Relaxed surfaces of Sc3YC3 (P213)

Miller indices refer to the conventional cell with roughly a = 7.4 Å. A slab's termination, or an adsorbate's site, needn't be the most stable one. Unless it was free, the lattice is the bulk crystal's, which may come from another functional.

A (110) slab (24 C, 24 Sc and 8 Y atoms), relaxed in r2SCAN+rVV10:
56
Lattice="7.3809 0 0 0 10.4381 0 0 0 25.6563" pbc="T T F"
Sc 1.978 9.008 8.156
Sc 2.028 2.58 8.485
Y 6.128 7.809 8.456
C 3.821 8.328 8.732
Y 5.178 3.421 8.841
C 0.032 3.04 8.852
Sc 7.037 0.758 9.107
Sc 3.299 6.148 9.066
C 1.941 0.529 9.335
C 1.001 7.408 9.434
Sc 4.232 10.36 9.489
Sc 0.368 5.149 9.61
C 5.516 5.804 9.672
C 2.807 3.912 10.082
C 6.206 9.253 10.323
C 1.733 6.98 10.578
C 5.469 1.86 10.775
Sc 0.244 2.656 11.083
Sc 4.172 7.948 11.096
Y 1.454 9.755 11.346
Sc 3.338 2.119 11.446
Sc 6.964 7.288 11.498
Sc 5.156 4.816 11.595
Sc 5.861 0.02 12.015
Y 2.248 5.247 12.051
C 7.298 4.577 12.247
C 3.686 9.795 12.261
C 0.848 1.274 12.793
C 4.538 6.555 12.864
C 3.607 3.252 13.409
C 7.377 8.472 13.396
Y 5.939 2.582 13.606
Sc 2.171 7.808 13.642
Sc 1.466 3.013 14.061
Sc 3.274 0.541 14.158
Sc 7.028 5.71 14.211
Y 5.144 8.511 14.311
Sc 3.934 5.173 14.573
Sc 0.481 10.318 14.56
C 1.779 5.968 14.881
C 5.423 0.849 15.078
C 2.516 9.014 15.334
C 6.497 3.916 15.574
C 1.825 2.025 15.984
Sc 4.059 2.68 16.046
C 4.691 0.42 16.223
Sc 0.542 7.907 16.167
C 5.632 7.299 16.321
Sc 3.347 7.07 16.549
Sc 6.989 1.68 16.59
Y 1.487 4.407 16.815
C 3.722 4.788 16.804
C 0.13 9.939 16.924
Y 2.438 0.02 17.2
Sc 5.719 5.249 17.171
Sc 5.668 9.258 17.5

A (201) slab (48 C, 48 Sc and 16 Y atoms), relaxed in r2SCAN+rVV10 with the first 40 atoms held:
112
Lattice="7.3809 0 0 0 16.5041 0 0 0 28.2158" pbc="T T F"
C 7.322 6.999 11.661
Sc 3.345 4.488 11.787
Sc 2.167 10.584 12.026
Sc 0.345 13.358 12.095
C 5.534 13.973 12.083
Y 5.145 11.251 12.283
Y 1.455 1.952 12.632
C 1.844 15.734 12.832
Sc 4.035 16.35 12.82
Sc 5.857 2.619 12.889
Sc 7.036 8.715 13.128
C 3.749 2.05 13.312
C 0.89 4.179 13.308
C 3.631 6.205 13.254
C 2.8 12.326 13.255
Sc 7.041 16.048 13.435
Y 5.926 5.602 13.584
C 1.846 9.074 13.628
Sc 4.03 8.404 13.738
Sc 1.524 6.208 13.964
Sc 5.214 13.597 14.252
Sc 0.34 11.401 14.477
C 5.537 10.73 14.588
Y 2.235 14.203 14.631
Sc 3.351 3.757 14.781
C 0.059 1.251 14.903
C 4.58 15.625 14.908
C 6.491 7.479 14.961
C 7.322 13.6 14.962
Sc 3.345 11.09 15.087
Sc 2.167 0.681 15.327
Sc 0.345 3.455 15.396
C 5.534 4.07 15.384
Y 5.145 1.349 15.584
Y 1.455 8.554 15.933
C 1.844 5.832 16.133
Sc 4.035 6.447 16.121
Sc 5.857 9.221 16.19
Sc 7.036 15.317 16.429
C 3.631 12.806 16.555
Sc 5.917 0.419 7.45
Sc 0.435 14.758 7.966
Y 2.651 1.161 8.25
C 5.652 14.576 8.176
Sc 3.438 7.368 8.351
C 0.398 0.354 8.533
C 5.021 1.956 8.596
Sc 3.555 14.446 8.624
Sc 0.067 6.946 8.75
Sc 1.983 4.347 8.807
Y 5.121 4.367 8.829
C 7.347 4.86 8.922
C 5.494 8.009 8.94
Y 1.647 11.796 9.081
C 1.94 8.986 9.359
Sc 4.122 9.801 9.612
Sc 5.924 12.789 9.619
Sc 7.161 2.178 9.727
C 3.168 5.847 9.858
C 3.817 12.082 9.937
C 1.088 14.003 9.893
C 2.038 2.632 10.243
Sc 7.131 9.291 10.214
C 3.592 16.065 10.231
Y 5.906 15.721 10.289
Sc 4.187 1.848 10.639
Sc 1.486 16.089 10.645
C 7.303 11.455 10.822
Sc 5.172 7.003 10.916
C 5.452 4.037 11.248
Sc 0.178 4.821 11.156
Y 2.24 7.58 11.327
Sc 3.322 13.694 11.48
C 4.472 9.063 11.649
C 6.618 0.968 11.677
C 0.018 10.733 12.041
C 3.709 9.072 16.175
C 2.928 2.332 16.539
C 0.782 10.742 16.566
Sc 7.012 6.111 16.736
Y 5.93 12.225 16.889
C 1.762 15.768 16.968
Sc 3.868 14.984 17.06
Sc 1.481 12.802 17.3
C 3.612 8.35 17.394
Sc 0.497 1.453 17.577
Sc 5.177 3.716 17.571
Y 2.215 4.084 17.927
C 5.728 0.669 17.973
C 7.282 3.739 17.985
Sc 3.441 10.514 18.002
C 4.778 5.802 18.322
C 0.127 7.723 18.279
C 6.859 13.957 18.358
Sc 3.47 1.123 18.489
Sc 2.233 7.016 18.597
Sc 0.432 10.003 18.604
C 5.631 10.819 18.857
Y 5.338 8.009 19.135
C 1.804 11.795 19.276
C 3.656 14.945 19.294
Y 1.431 15.438 19.387
Sc 5.674 15.458 19.409
Sc 3.757 12.859 19.466
C 1.33 1.345 19.62
Sc 7.245 5.359 19.591
C 4.088 2.947 19.682
Sc 7.129 12.437 19.864
Y 6.341 2.139 19.966
C 1.962 5.229 20.04
Sc 4.125 5.047 20.25
Sc 2.227 2.882 20.766

A (210) slab (48 C, 48 Sc and 16 Y atoms), relaxed in r2SCAN+rVV10 with the first 42 atoms held:
112
Lattice="7.3809 0 0 0 16.5041 0 0 0 28.1947" pbc="T T F"
C 6.491 6.627 11.675
C 0.89 14.881 11.674
Y 5.145 11.251 11.796
C 7.322 1.621 12.048
Sc 4.035 5.106 11.984
Y 2.235 2.301 12.145
Sc 7.041 4.496 12.295
Sc 3.351 13.659 12.599
Y 5.926 15.853 12.749
C 3.631 0.03 12.846
Sc 0.345 13.049 12.91
Y 1.455 6.903 13.098
C 4.58 3.273 13.22
C 2.8 11.528 13.219
C 5.537 9.452 13.328
C 5.534 13.548 13.269
Sc 1.524 16.11 13.416
Sc 0.34 10.054 13.642
C 3.749 6.573 13.7
Sc 5.857 7.283 13.703
Sc 3.345 9.44 13.943
Sc 7.036 2.113 14.252
Sc 2.167 4.27 14.491
C 0.059 4.98 14.494
Sc 4.03 1.499 14.553
Sc 5.214 11.947 14.779
C 1.846 2.101 14.867
C 1.844 14.508 14.925
C 6.491 0.025 14.976
C 0.89 8.28 14.975
Y 5.145 4.65 15.097
C 7.322 11.523 15.349
Sc 4.035 15.008 15.285
Y 2.235 12.204 15.446
Sc 7.041 14.398 15.596
Sc 3.351 7.057 15.9
Y 5.926 9.252 16.049
C 3.631 9.932 16.147
Sc 0.345 6.447 16.211
Y 1.455 0.302 16.398
C 2.8 4.926 16.52
C 4.58 13.176 16.521
Sc 7.127 15.221 7.82
Sc 2.013 0.817 7.887
C 7.337 1.018 8.201
Sc 5.343 8.349 8.284
Sc 4.164 14.591 8.273
Y 5.113 1.35 8.361
C 6.023 13.19 8.394
Y 2.094 8.895 8.468
C 1.957 15.292 8.52
C 7.367 7.829 8.846
C 1.869 11.096 8.818
Sc 4.046 11.623 8.784
Sc 7.031 11.176 8.983
C 3.873 6.855 9.344
Sc 3.161 3.776 9.496
Y 6.1 5.732 9.479
Sc 0.163 2.791 9.563
C 2.724 1.62 9.846
C 5.369 3.451 9.834
C 4.992 9.866 9.772
Y 1.522 13.399 9.789
C 5.418 15.931 9.869
Sc 1.726 6.555 10.06
Sc 0.279 0.056 10.324
C 1.111 4.393 10.468
C 3.742 13.133 10.458
Sc 5.883 13.818 10.482
Sc 3.256 16.031 10.624
Sc 7.072 8.676 10.877
Sc 4.141 8.126 11.146
Sc 2.086 10.823 11.119
C 0.026 11.628 11.221
C 1.922 8.58 11.382
Sc 5.157 2.015 11.473
C 2.023 4.774 11.492
C 5.714 6.779 16.703
Sc 1.466 9.538 16.721
C 5.613 2.972 16.812
Sc 0.45 3.427 17.049
C 3.717 16.429 16.974
Sc 5.776 0.73 17.076
Sc 3.382 2.877 17.318
Sc 6.947 12.026 17.571
C 4.802 7.16 17.727
Sc 2.193 14.239 17.712
C 0.052 14.924 17.737
Sc 3.969 11.497 17.87
Sc 5.416 4.998 18.135
C 6.415 9.933 18.349
C 1.728 12.126 18.325
C 1.301 1.687 18.423
C 1.679 8.101 18.36
Y 5.213 14.658 18.405
Sc 3.854 8.762 18.632
Y 2.409 5.821 18.715
Sc 6.851 7.777 18.699
C 0.183 4.697 18.851
Sc 3.341 0.377 19.212
C 3.676 3.724 19.349
C 5.56 0.457 19.376
Sc 0.355 16.434 19.411
Y 5.785 2.657 19.727
C 5.647 12.765 19.674
Y 1.423 10.203 19.833
C 2.332 14.867 19.801
Sc 1.653 3.204 19.911
Sc 0.473 13.466 19.922
C 3.647 10.535 19.994
Sc 5.704 10.736 20.308
Sc 3.437 12.836 20.375

A (100) slab (24 C, 24 Sc and 8 Y atoms), relaxed in r2SCAN+rVV10:
56
Lattice="7.3809 0 0 0 7.3809 0 0 0 30.0593" pbc="T T F"
Sc 4.889 6.226 7.774
C 5.74 4.44 8.397
Y 0.753 4.717 8.488
C 2.997 5.755 8.808
Sc 3.695 3.607 8.943
Sc 3.114 0.56 9.336
C 1.53 2.465 9.254
C 5.398 0.658 9.435
Sc 6.34 2.842 9.84
Sc 0.192 0.347 9.962
Y 5.153 5.789 10.743
C 0.108 5.625 10.771
Sc 2.207 5.416 11.106
C 4.345 3.502 11.163
C 2.784 0.105 11.462
Y 2.004 2.371 11.641
Sc 4.89 1.355 11.779
C 7.093 1.775 12.112
Sc 7.03 4.083 12.788
Sc 0.207 7.02 12.809
C 1.84 4.506 13.177
C 5.423 6.346 13.189
Sc 4.013 4.018 13.418
Sc 3.273 7.049 13.608
C 3.689 1.855 14.014
Y 5.979 1.488 14.649
Sc 1.613 2.182 14.744
C 0.873 0.084 15.006
C 6.508 3.774 15.054
Sc 5.768 5.872 15.315
Y 1.402 5.178 15.41
C 3.692 5.545 16.045
Sc 4.108 3.359 16.451
Sc 3.368 0.327 16.641
C 5.541 0.815 16.882
C 1.958 2.655 16.87
Sc 0.351 0.393 17.271
Sc 7.174 3.33 17.251
C 0.288 5.465 17.948
Sc 2.49 5.045 18.28
Y 5.377 6.061 18.419
C 4.597 3.796 18.597
C 3.036 7.193 18.896
Sc 5.174 1.726 18.953
C 7.273 1.935 19.289
Y 2.228 2.099 19.317
Sc 7.189 4.038 20.097
Sc 1.041 6.533 20.219
C 1.983 4.348 20.624
Sc 4.266 4.251 20.724
C 5.85 6.155 20.805
Sc 3.686 7.297 21.116
C 4.384 2.064 21.252
Y 6.628 1.027 21.572
C 1.641 0.75 21.663
Sc 2.492 2.535 22.286

A (110) slab (36 C, 36 Sc and 12 Y atoms), relaxed in r2SCAN+rVV10 with the first 38 atoms held:
84
Lattice="7.3809 0 0 0 10.4381 0 0 0 30.8753" pbc="T T F"
Sc 5.857 0 11.978
Y 2.235 5.219 12.075
C 7.322 4.543 12.198
C 3.749 9.764 12.2
C 4.58 6.481 12.787
C 0.89 1.347 12.869
C 3.631 3.286 13.458
C 0.059 8.503 13.457
Y 5.926 2.61 13.581
Sc 2.167 7.829 13.678
Sc 3.351 0.48 14.133
Sc 1.524 3.064 14.133
Sc 7.036 5.707 14.133
Y 5.145 8.38 14.133
Sc 0.345 0 14.621
Sc 4.03 5.219 14.613
C 1.846 5.89 14.72
C 5.534 0.588 14.804
C 2.8 9.092 15.395
C 6.491 3.955 15.48
C 1.844 2.022 16.071
C 5.537 7.157 16.155
Sc 4.035 2.61 16.255
Sc 0.34 7.829 16.262
Sc 7.041 2.129 16.742
Y 1.455 4.667 16.742
Sc 3.345 7.341 16.742
Sc 5.214 9.984 16.742
Sc 5.857 5.219 17.197
Y 2.235 0 17.294
C 3.749 4.544 17.419
C 7.322 9.762 17.417
C 4.58 1.262 18.006
C 0.89 6.566 18.088
C 0.059 3.284 18.676
C 3.631 8.505 18.677
Y 5.926 7.829 18.8
Sc 2.167 2.61 18.897
Sc 1.971 8.969 8.204
Y 6.135 7.754 8.416
Sc 2.056 2.534 8.497
C 3.835 8.297 8.715
C 0.052 2.991 8.838
Y 5.204 3.373 8.802
Sc 3.299 6.083 9.03
Sc 7.051 0.721 9.098
C 1.943 0.5 9.383
C 1.003 7.313 9.377
Sc 4.234 10.332 9.489
Sc 0.385 5.094 9.608
C 5.522 5.754 9.617
C 2.828 3.879 10.083
C 6.243 9.211 10.29
C 1.767 6.948 10.534
C 5.487 1.849 10.779
Sc 4.157 7.889 11.031
Sc 0.282 2.624 11.087
Sc 7.016 7.305 11.439
Y 1.474 9.808 11.437
Sc 3.358 2.13 11.467
Sc 5.169 4.77 11.531
Sc 1.479 8.278 19.344
Sc 7.049 0.48 19.409
Y 5.165 3.24 19.438
Sc 3.325 5.742 19.437
Sc 0.467 5.159 19.844
Sc 3.973 10.423 19.789
C 1.797 0.761 20.096
C 5.457 6.1 20.342
C 2.552 3.837 20.586
C 6.519 9.169 20.793
C 1.831 7.293 21.258
Sc 4.076 7.954 21.267
Sc 0.544 2.716 21.386
C 5.633 2.11 21.492
C 4.694 5.735 21.498
Sc 3.361 1.889 21.778
Sc 6.99 6.964 21.845
C 3.743 10.057 22.037
Y 1.514 9.675 22.073
C 0.145 4.751 22.16
Sc 5.746 0.075 22.378
Y 2.444 5.293 22.459
Sc 5.661 4.078 22.671
